Relaxed structures from a DFT study of a Si vacancy near the interface of pseudomorphic Si0.5Ge0.5 on Si(001)

They can include metastable forms and reference structures, such as a clean host or a free molecule. Learned potentials proposed many of the starting structures, and made any amorphous part.

A periodic cell (Ge60Si179, charge -2), relaxed in HSE06:
239
Lattice="12.174 0 0 0 12.174 0 0 0 33.1968" pbc="T T T"
Ge 7.911 0.604 0.696
Si 11.597 1.827 0.684
Si 3.05 3.033 0.743
Si 6.675 4.274 0.678
Ge 10.349 5.478 0.679
Ge 1.837 6.678 0.728
Si 5.468 7.974 0.695
Ge 9.12 9.168 0.711
Ge 0.631 10.319 0.71
Si 4.271 11.581 0.732
Ge 0.039 0.035 2.127
Si 3.665 1.219 2.123
Ge 7.261 2.465 2.12
Ge 11.013 3.638 2.118
Si 2.43 4.83 2.132
Ge 6.084 6.121 2.065
Ge 9.8 7.327 2.149
Si 1.239 8.509 2.14
Si 4.904 9.776 2.106
Si 8.489 10.973 2.136
Si 1.883 0.632 3.535
Si 5.456 1.803 3.532
Ge 9.14 3.055 3.541
Si 0.648 4.271 3.545
Ge 4.247 5.497 3.53
Ge 7.909 6.741 3.547
Si 11.655 7.89 3.542
Ge 3.071 9.17 3.527
Si 6.693 10.379 3.523
Ge 10.328 11.572 3.523
Si 6.102 0.015 4.918
Si 0.056 6.079 4.919
Si 3.673 7.339 4.935
Si 7.299 8.583 4.913
Ge 11.011 9.72 4.925
Si 2.496 11.029 4.932
Ge 9.742 1.226 5.016
Ge 1.253 2.443 4.977
Ge 4.886 3.632 4.966
Ge 8.518 4.888 4.992
Ge 5.497 7.951 6.336
Ge 9.135 9.11 6.34
Si 4.298 11.625 6.311
Si 7.864 0.639 6.355
Si 11.598 1.832 6.402
Si 3.074 3.07 6.406
Si 6.708 4.233 6.384
Ge 10.423 5.489 6.377
Ge 1.881 6.674 6.353
Ge 0.668 10.443 6.353
Si 0.038 0.059 7.812
Ge 3.718 1.24 7.801
Si 7.297 2.436 7.756
Si 11.017 3.636 7.763
Si 2.52 4.862 7.798
Ge 6.1 6.076 7.771
Si 9.74 7.301 7.774
Ge 1.23 8.552 7.763
Ge 4.909 9.842 7.772
Ge 8.57 11.009 7.75
Ge 9.156 3.04 9.131
Si 7.938 6.719 9.129
Si 1.859 0.64 9.183
Si 5.545 1.908 9.228
Ge 0.672 4.246 9.184
Si 4.311 5.437 9.22
Ge 11.548 7.919 9.2
Ge 3.066 9.185 9.21
Si 10.405 11.566 9.159
Ge 6.753 10.476 9.26
Ge 8.476 4.904 10.546
Ge 9.769 1.18 10.593
Si 1.339 2.431 10.602
Si 0.044 6.083 10.577
Ge 3.674 7.278 10.596
Ge 7.328 8.52 10.576
Si 10.939 9.772 10.572
Si 2.459 11.039 10.574
Si 4.982 3.68 10.661
Ge 6.262 0.21 10.758
Ge 10.373 5.466 11.935
Ge 11.653 1.84 11.969
Si 3.132 3.066 11.987
Si 1.827 6.632 11.973
Si 5.498 7.893 11.98
Si 9.138 9.192 11.971
Ge 0.62 10.389 11.951
Ge 4.286 11.668 11.992
Ge 6.865 4.061 12.195
Si 8.102 0.868 12.292
Ge 1.209 8.48 13.34
Ge 4.911 9.746 13.347
Si 0.033 0.009 13.396
Si 3.836 1.339 13.419
Ge 10.637 3.535 13.399
Si 2.344 4.812 13.369
Ge 6.018 6.046 13.376
Ge 9.653 7.312 13.354
Si 8.608 11.008 13.354
Si 8.274 2.702 14.139
Ge 1.918 0.653 14.73
Si 0.448 4.2 14.688
Ge 5.8 1.946 14.792
Si 4.158 5.42 14.78
Si 7.848 6.626 14.783
Ge 11.509 7.924 14.786
Ge 3.065 9.075 14.783
Ge 6.763 10.406 14.773
Si 10.388 11.557 14.775
Ge 9.525 1.301 15.941
Si 8.367 4.636 15.916
Ge 12.106 6.009 16.15
Si 6.064 0.02 16.203
Ge 1.139 2.456 16.157
Si 4.815 3.643 16.175
Si 3.614 7.223 16.176
Ge 7.292 8.481 16.169
Si 10.93 9.764 16.176
Ge 2.426 10.949 16.187
Si 11.402 1.813 17.442
Si 10.171 5.339 17.397
Si 7.888 0.563 17.545
Si 3.006 3.043 17.538
Si 6.649 4.268 17.497
Si 1.783 6.662 17.54
Si 5.422 7.874 17.543
Si 9.128 9.116 17.552
Si 0.555 10.338 17.551
Si 4.266 11.555 17.562
Si 12.085 0.016 18.849
Si 10.874 3.621 18.849
Si 9.69 7.214 18.819
Si 3.611 1.211 18.895
Si 7.257 2.421 18.86
Si 2.398 4.852 18.91
Si 6.058 6.063 18.9
Si 1.172 8.496 18.89
Si 4.833 9.709 18.903
Si 8.49 10.928 18.914
Si 1.758 0.603 20.22
Si 5.445 1.82 20.247
Si 9.074 3.022 20.242
Si 0.54 4.238 20.222
Si 7.885 6.68 20.245
Si 11.507 7.852 20.215
Si 4.229 5.461 20.262
Si 2.999 9.11 20.254
Si 6.662 10.316 20.263
Si 10.31 11.547 20.261
Si 9.696 1.204 21.613
Si 1.167 2.423 21.596
Si 4.838 3.637 21.621
Si 8.488 4.852 21.609
Si 12.135 6.059 21.605
Si 3.619 7.289 21.619
Si 7.279 8.498 21.622
Si 10.919 9.697 21.589
Si 2.382 10.95 21.593
Si 6.05 12.16 21.605
Si 7.875 0.592 22.975
Si 11.526 1.813 22.971
Si 3 3.03 22.964
Si 6.666 4.25 22.979
Si 10.314 5.461 22.975
Si 1.789 6.676 22.97
Si 5.449 7.896 22.979
Si 9.104 9.113 22.977
Si 0.568 10.321 22.96
Si 4.217 11.556 22.959
Si 3.619 1.207 24.328
Si 7.279 2.423 24.338
Si 10.93 3.64 24.34
Si 2.405 4.855 24.335
Si 6.061 6.074 24.344
Si 9.716 7.29 24.34
Si 1.189 8.507 24.332
Si 4.84 9.732 24.327
Si 8.496 10.944 24.337
Si 12.14 12.155 24.326
Si 1.796 0.598 25.69
Si 5.449 1.816 25.693
Si 9.107 3.032 25.703
Si 0.583 4.254 25.702
Si 4.234 5.464 25.7
Si 7.891 6.685 25.705
Si 11.542 7.905 25.703
Si 3.019 9.12 25.692
Si 6.667 10.337 25.695
Si 10.321 11.556 25.701
Si 9.723 1.21 27.069
Si 1.2 2.429 27.059
Si 4.853 3.641 27.063
Si 8.505 4.859 27.068
Si 12.157 6.083 27.068
Si 3.631 7.296 27.057
Si 7.285 8.515 27.062
Si 10.937 9.735 27.067
Si 2.417 10.951 27.053
Si 6.067 12.167 27.057
Si 7.892 0.604 28.425
Si 11.555 1.823 28.428
Si 3.028 3.039 28.424
Si 6.68 4.25 28.43
Si 10.333 5.473 28.431
Si 1.812 6.697 28.429
Si 5.459 7.901 28.419
Si 9.11 9.129 28.429
Si 0.597 10.35 28.422
Si 4.243 11.561 28.42
Si 0.006 0.003 29.791
Si 3.642 1.215 29.787
Si 7.292 2.426 29.797
Si 10.954 3.65 29.795
Si 2.433 4.872 29.789
Si 6.072 6.079 29.788
Si 9.722 7.302 29.791
Si 1.211 8.531 29.788
Si 4.86 9.732 29.776
Si 8.51 10.961 29.793
Si 11.556 7.921 31.141
Si 6.677 10.349 31.146
Si 10.351 11.575 31.143
Si 1.833 0.609 31.168
Si 5.459 1.828 31.161
Si 9.126 3.037 31.153
Si 0.616 4.257 31.153
Si 4.255 5.48 31.166
Si 7.893 6.696 31.153
Si 3.044 9.135 31.152
Si 9.772 1.226 32.519
Si 1.242 2.442 32.534
Si 4.848 3.651 32.537
Si 8.488 4.858 32.504
Si 0.009 6.096 32.487
Si 3.671 7.324 32.521
Si 7.279 8.527 32.511
Si 10.957 9.751 32.497
Si 2.476 10.962 32.528
Si 6.056 12.168 32.512

A periodic cell (Ge60Si179, charge -2, net moment 2 μB), relaxed in HSE06:
239
Lattice="12.174 0 0 0 12.174 0 0 0 33.1968" pbc="T T T"
Ge 7.909 0.599 0.696
Si 11.591 1.821 0.679
Si 3.044 3.023 0.736
Si 6.672 4.267 0.675
Ge 10.344 5.473 0.673
Ge 1.833 6.67 0.72
Si 5.465 7.969 0.691
Ge 9.116 9.165 0.707
Ge 0.627 10.313 0.705
Si 4.268 11.575 0.73
Ge 0.026 0.024 2.119
Si 3.653 1.209 2.117
Ge 7.249 2.456 2.118
Ge 10.997 3.629 2.109
Si 2.414 4.816 2.119
Ge 6.073 6.112 2.058
Ge 9.786 7.32 2.139
Si 1.228 8.498 2.13
Si 4.895 9.766 2.1
Si 8.48 10.964 2.134
Si 1.866 0.619 3.523
Si 5.442 1.792 3.527
Ge 9.126 3.045 3.536
Si 0.628 4.261 3.531
Ge 4.228 5.477 3.51
Ge 7.896 6.732 3.537
Si 11.639 7.882 3.527
Ge 3.058 9.154 3.514
Si 6.681 10.367 3.517
Ge 10.318 11.56 3.519
Si 6.079 -0.001 4.91
Si 0.027 6.069 4.899
Si 3.645 7.311 4.91
Si 7.281 8.568 4.904
Ge 10.998 9.704 4.918
Si 2.471 11.009 4.913
Ge 9.723 1.213 5.008
Ge 1.224 2.431 4.956
Ge 4.862 3.62 4.956
Ge 8.497 4.878 4.982
Si 7.843 0.62 6.343
Ge 1.845 6.667 6.328
Ge 5.468 7.912 6.303
Ge 9.12 9.094 6.329
Ge 0.654 10.422 6.348
Si 4.266 11.6 6.29
Si 11.577 1.817 6.392
Si 3.038 3.059 6.382
Si 6.684 4.223 6.37
Ge 10.4 5.48 6.364
Si 7.264 2.42 7.734
Si 10.993 3.625 7.745
Ge 4.851 9.786 7.725
Ge 8.548 10.989 7.736
Si 0.013 0.038 7.799
Ge 3.655 1.216 7.762
Si 2.468 4.854 7.763
Ge 6.079 6.061 7.766
Si 9.722 7.288 7.769
Ge 1.203 8.527 7.763
Ge 9.129 3.018 9.102
Si 7.922 6.707 9.129
Si 10.385 11.543 9.147
Si 1.816 0.628 9.185
Si 5.482 1.872 9.162
Ge 0.638 4.238 9.175
Si 4.248 5.444 9.172
Ge 11.524 7.899 9.208
Ge 3.036 9.157 9.214
Ge 6.701 10.383 9.178
Ge 8.518 4.897 10.524
Ge 6.13 0.089 10.607
Ge 9.761 1.171 10.561
Si 1.257 2.417 10.603
Si 4.844 3.645 10.559
Si 0.019 6.063 10.588
Ge 3.661 7.257 10.616
Ge 7.32 8.505 10.587
Si 10.913 9.756 10.576
Si 2.402 11.013 10.568
Si 7.956 0.677 12.042
Ge 11.574 1.887 12.014
Si 3.055 3.053 11.977
Ge 6.706 4.167 11.977
Ge 10.383 5.421 11.988
Si 1.806 6.625 11.99
Si 5.506 7.865 11.999
Si 9.127 9.191 11.996
Ge 0.574 10.392 11.968
Ge 4.23 11.621 11.974
Si 12.144 0.032 13.4
Si 3.727 1.295 13.384
Si 2.345 4.814 13.393
Ge 6.064 6.03 13.423
Ge 9.673 7.304 13.365
Ge 1.198 8.487 13.353
Ge 4.905 9.728 13.353
Si 8.589 11.023 13.371
Si 7.672 2.536 13.459
Ge 10.513 3.52 13.553
Ge 1.851 0.657 14.74
Ge 5.66 1.876 14.738
Si 0.443 4.223 14.704
Si 4.18 5.416 14.789
Si 7.95 6.498 14.826
Ge 11.503 7.978 14.816
Ge 3.063 9.076 14.794
Ge 6.771 10.362 14.779
Si 10.318 11.735 14.809
Ge 9.587 1.606 16.049
Si 8.608 4.582 16.111
Si 6.129 0.018 16.196
Ge 1.17 2.494 16.189
Si 4.895 3.652 16.172
Ge 12.146 6.053 16.177
Si 3.652 7.232 16.187
Ge 7.348 8.417 16.164
Si 10.913 9.873 16.165
Ge 2.443 10.969 16.191
Si 7.947 0.628 17.547
Si 11.486 1.828 17.547
Si 3.072 3.055 17.538
Si 6.736 4.26 17.516
Si 10.282 5.427 17.545
Si 5.467 7.875 17.548
Si 1.828 6.683 17.558
Si 9.158 9.144 17.558
Si 0.569 10.37 17.556
Si 4.306 11.581 17.552
Si 12.153 0.025 18.91
Si 3.656 1.224 18.908
Si 7.283 2.43 18.908
Si 10.956 3.649 18.93
Si 2.45 4.864 18.919
Si 6.101 6.064 18.905
Si 9.751 7.293 18.894
Si 1.204 8.526 18.894
Si 4.877 9.729 18.894
Si 8.513 10.965 18.906
Si 1.82 0.612 20.26
Si 5.472 1.832 20.281
Si 9.116 3.042 20.27
Si 0.614 4.26 20.275
Si 4.273 5.476 20.276
Si 7.919 6.702 20.262
Si 11.566 7.902 20.268
Si 3.038 9.136 20.252
Si 6.697 10.338 20.267
Si 10.339 11.564 20.272
Si 9.729 1.217 21.632
Si 1.219 2.433 21.632
Si 4.866 3.653 21.644
Si 8.521 4.872 21.627
Si 0.009 6.085 21.635
Si 3.652 7.31 21.621
Si 7.304 8.517 21.632
Si 10.955 9.735 21.625
Si 2.433 10.959 21.622
Si 6.081 12.168 21.626
Si 7.907 0.603 22.991
Si 11.561 1.825 22.987
Si 3.039 3.044 22.997
Si 6.697 4.264 22.994
Si 10.349 5.477 22.988
Si 1.831 6.701 22.992
Si 5.476 7.913 22.989
Si 9.131 9.127 22.99
Si 0.607 10.348 22.985
Si 4.257 11.562 22.988
Si 12.171 0 24.349
Si 4.868 9.738 24.35
Si 3.651 1.216 24.351
Si 7.304 2.433 24.35
Si 10.956 3.652 24.351
Si 2.433 4.872 24.354
Si 6.083 6.087 24.354
Si 9.74 7.302 24.352
Si 1.216 8.525 24.351
Si 8.52 10.953 24.352
Si 1.824 0.611 25.709
Si 5.478 1.825 25.71
Si 9.131 3.04 25.712
Si 0.606 4.266 25.713
Si 4.259 5.476 25.715
Si 7.913 6.693 25.713
Si 11.564 7.915 25.714
Si 3.042 9.132 25.71
Si 6.694 10.344 25.711
Si 10.346 11.564 25.712
Si 9.74 1.216 27.076
Si 1.218 2.44 27.071
Si 4.871 3.648 27.073
Si 8.521 4.865 27.074
Si 12.172 6.09 27.077
Si 3.648 7.304 27.07
Si 7.303 8.519 27.073
Si 10.954 9.741 27.076
Si 2.435 10.96 27.068
Si 6.086 12.172 27.069
Si 7.909 0.607 28.433
Si 11.57 1.828 28.434
Si 3.045 3.046 28.433
Si 6.696 4.254 28.437
Si 10.346 5.477 28.436
Si 1.825 6.7 28.437
Si 5.475 7.906 28.428
Si 9.125 9.132 28.437
Si 0.612 10.353 28.43
Si 4.259 11.566 28.429
Si 0.013 0.004 29.795
Si 3.651 1.218 29.793
Si 7.3 2.427 29.802
Si 10.96 3.651 29.797
Si 2.44 4.874 29.795
Si 6.08 6.081 29.793
Si 9.73 7.302 29.795
Si 1.218 8.532 29.793
Si 4.868 9.734 29.781
Si 8.519 10.961 29.798
Si 11.561 7.919 31.142
Si 6.683 10.349 31.148
Si 10.356 11.574 31.145
Si 1.838 0.606 31.168
Si 5.465 1.828 31.164
Si 9.132 3.036 31.154
Si 0.621 4.254 31.154
Si 4.261 5.479 31.168
Si 7.898 6.695 31.155
Si 3.05 9.134 31.153
Si 9.769 1.222 32.518
Si 1.238 2.436 32.532
Si 4.846 3.647 32.537
Si 8.485 4.854 32.503
Si 0.006 6.091 32.484
Si 3.67 7.32 32.52
Si 7.278 8.524 32.51
Si 10.956 9.747 32.495
Si 2.475 10.958 32.528
Si 6.056 12.165 32.513

A periodic cell (Ge60Si179, charge -1, net moment 1 μB), relaxed in HSE06:
239
Lattice="12.174 0 0 0 12.174 0 0 0 33.1968" pbc="T T T"
Ge 7.9 0.6 0.688
Si 11.582 1.821 0.671
Si 3.035 3.023 0.728
Si 6.662 4.268 0.668
Ge 10.334 5.474 0.662
Ge 1.825 6.67 0.709
Si 5.456 7.969 0.682
Ge 9.107 9.166 0.698
Ge 0.618 10.314 0.693
Si 4.26 11.574 0.721
Ge 0.017 0.023 2.109
Si 3.645 1.208 2.107
Ge 7.24 2.457 2.109
Ge 10.988 3.632 2.097
Si 2.405 4.818 2.108
Ge 6.064 6.113 2.05
Ge 9.778 7.321 2.127
Si 1.22 8.499 2.116
Si 4.886 9.766 2.091
Si 8.471 10.966 2.125
Si 1.858 0.615 3.511
Si 5.432 1.793 3.516
Ge 9.12 3.046 3.523
Si 0.619 4.264 3.518
Ge 4.218 5.479 3.5
Ge 7.89 6.732 3.525
Si 11.633 7.884 3.513
Ge 3.047 9.152 3.501
Si 6.672 10.368 3.506
Ge 10.311 11.558 3.51
Si 6.068 0 4.898
Ge 1.217 2.431 4.936
Ge 4.853 3.622 4.944
Si 0.023 6.075 4.886
Si 3.635 7.314 4.901
Si 7.276 8.57 4.89
Ge 10.99 9.7 4.909
Si 2.457 11.004 4.902
Ge 9.716 1.213 4.995
Ge 8.493 4.879 4.969
Si 7.835 0.619 6.325
Ge 10.399 5.484 6.348
Ge 1.837 6.671 6.323
Ge 5.463 7.917 6.285
Ge 9.115 9.084 6.318
Ge 0.642 10.419 6.344
Si 4.252 11.6 6.274
Si 11.576 1.816 6.373
Si 3.023 3.062 6.364
Si 6.679 4.222 6.353
Ge 3.64 1.219 7.739
Si 7.257 2.418 7.714
Si 11.003 3.628 7.719
Ge 6.073 6.066 7.741
Ge 4.847 9.79 7.707
Ge 8.542 10.983 7.712
Si 0.003 0.043 7.79
Si 2.463 4.856 7.753
Si 9.71 7.277 7.766
Ge 1.195 8.529 7.767
Si 5.463 1.874 9.131
Ge 9.139 3.029 9.059
Si 4.251 5.443 9.147
Si 7.907 6.69 9.122
Si 10.37 11.549 9.128
Si 1.809 0.632 9.175
Ge 0.635 4.237 9.172
Ge 11.507 7.899 9.208
Ge 3.039 9.165 9.205
Ge 6.7 10.384 9.158
Ge 9.7 1.176 10.532
Si 4.882 3.662 10.531
Ge 8.424 4.84 10.514
Ge 6.166 0.109 10.576
Si 1.269 2.421 10.608
Si 12.172 6.055 10.588
Ge 3.655 7.251 10.589
Ge 7.306 8.499 10.565
Si 10.903 9.773 10.563
Si 2.425 11.029 10.561
Ge 10.284 5.476 11.937
Ge 0.591 10.389 11.94
Ge 11.557 1.823 11.966
Si 3.103 3.051 11.954
Ge 6.776 3.816 12.035
Si 1.801 6.618 11.97
Si 5.511 7.803 11.978
Si 9.091 9.262 11.967
Ge 4.281 11.627 11.956
Si 7.877 0.932 12.053
Ge 6.063 5.888 13.341
Ge 9.634 7.364 13.347
Ge 1.208 8.485 13.331
Ge 4.928 9.702 13.324
Si 8.546 11.152 13.298
Si 0.054 0.032 13.388
Si 3.922 1.349 13.369
Ge 10.649 3.572 13.423
Si 2.349 4.801 13.363
Ge 1.98 0.677 14.711
Si 0.467 4.218 14.722
Ge 6.772 10.421 14.748
Si 10.376 11.599 14.735
Ge 5.926 2.005 14.793
Si 8.618 2.89 14.771
Si 4.176 5.415 14.772
Si 7.848 6.626 14.766
Ge 11.508 7.947 14.78
Ge 3.076 9.079 14.771
Si 8.442 4.818 16.145
Si 6.121 0.04 16.192
Ge 9.666 1.224 16.154
Ge 1.202 2.468 16.164
Si 4.875 3.675 16.186
Ge 12.14 6.051 16.162
Si 3.645 7.235 16.166
Ge 7.304 8.494 16.154
Si 10.927 9.801 16.157
Ge 2.459 10.967 16.173
Si 11.529 1.834 17.546
Si 10.278 5.424 17.523
Si 1.825 6.684 17.544
Si 5.441 7.901 17.542
Si 9.144 9.132 17.546
Si 0.575 10.364 17.532
Si 7.895 0.561 17.611
Si 3.062 3.056 17.55
Si 6.654 4.308 17.577
Si 4.297 11.595 17.552
Si 12.145 0.005 18.902
Si 3.644 1.226 18.912
Si 7.281 2.442 18.903
Si 10.93 3.645 18.914
Si 2.435 4.873 18.915
Si 6.067 6.115 18.943
Si 9.727 7.283 18.884
Si 1.198 8.525 18.883
Si 4.861 9.741 18.898
Si 8.513 10.92 18.947
Si 11.554 7.897 20.25
Si 1.806 0.612 20.258
Si 5.465 1.835 20.276
Si 9.105 3.038 20.273
Si 0.595 4.261 20.261
Si 4.244 5.489 20.29
Si 7.909 6.709 20.276
Si 3.023 9.14 20.251
Si 6.677 10.326 20.285
Si 10.338 11.557 20.283
Si 9.721 1.214 21.633
Si 1.201 2.435 21.623
Si 4.856 3.657 21.639
Si 8.509 4.873 21.628
Si 12.165 6.085 21.625
Si 3.631 7.319 21.63
Si 10.949 9.723 21.625
Si 2.416 10.959 21.621
Si 6.072 12.171 21.626
Si 7.294 8.517 21.65
Si 7.896 0.603 22.991
Si 11.55 1.827 22.987
Si 3.026 3.044 22.988
Si 6.685 4.264 22.993
Si 10.338 5.478 22.987
Si 1.811 6.701 22.99
Si 5.461 7.911 22.995
Si 9.124 9.13 22.996
Si 0.596 10.342 22.986
Si 4.244 11.566 22.983
Si 3.637 1.218 24.345
Si 7.293 2.434 24.348
Si 10.945 3.653 24.349
Si 2.421 4.872 24.347
Si 4.856 9.742 24.347
Si 12.159 12.172 24.345
Si 6.072 6.086 24.355
Si 9.73 7.302 24.353
Si 1.203 8.523 24.353
Si 8.511 10.956 24.353
Si 1.812 0.611 25.704
Si 5.465 1.825 25.704
Si 9.12 3.042 25.709
Si 0.596 4.266 25.709
Si 4.246 5.474 25.71
Si 7.902 6.694 25.711
Si 11.552 7.915 25.715
Si 3.031 9.132 25.707
Si 6.682 10.346 25.708
Si 10.336 11.567 25.712
Si 6.074 0 27.064
Si 9.73 1.219 27.073
Si 1.207 2.439 27.066
Si 4.859 3.648 27.069
Si 8.511 4.866 27.071
Si 12.162 6.09 27.074
Si 3.638 7.303 27.065
Si 7.292 8.52 27.069
Si 10.943 9.742 27.074
Si 2.423 10.96 27.063
Si 7.898 0.609 28.427
Si 11.559 1.829 28.43
Si 3.034 3.045 28.428
Si 6.685 4.254 28.431
Si 10.336 5.477 28.432
Si 1.816 6.701 28.432
Si 5.464 7.906 28.423
Si 9.114 9.133 28.432
Si 0.601 10.354 28.425
Si 4.248 11.567 28.424
Si 0.003 0.006 29.789
Si 3.641 1.218 29.787
Si 7.289 2.428 29.796
Si 10.95 3.652 29.793
Si 2.431 4.874 29.789
Si 6.07 6.081 29.787
Si 9.719 7.303 29.789
Si 1.209 8.533 29.787
Si 4.858 9.735 29.775
Si 8.508 10.963 29.792
Si 9.122 3.037 31.148
Si 0.612 4.255 31.147
Si 7.888 6.696 31.148
Si 11.551 7.92 31.134
Si 3.041 9.135 31.146
Si 6.674 10.35 31.141
Si 10.346 11.576 31.138
Si 1.829 0.607 31.161
Si 5.456 1.828 31.157
Si 4.251 5.479 31.161
Si 9.76 1.223 32.51
Si 1.229 2.436 32.524
Si 4.837 3.647 32.53
Si 8.475 4.855 32.495
Si 12.171 6.092 32.475
Si 3.661 7.32 32.511
Si 7.269 8.524 32.502
Si 10.946 9.749 32.486
Si 2.467 10.959 32.519
Si 6.048 12.165 32.505
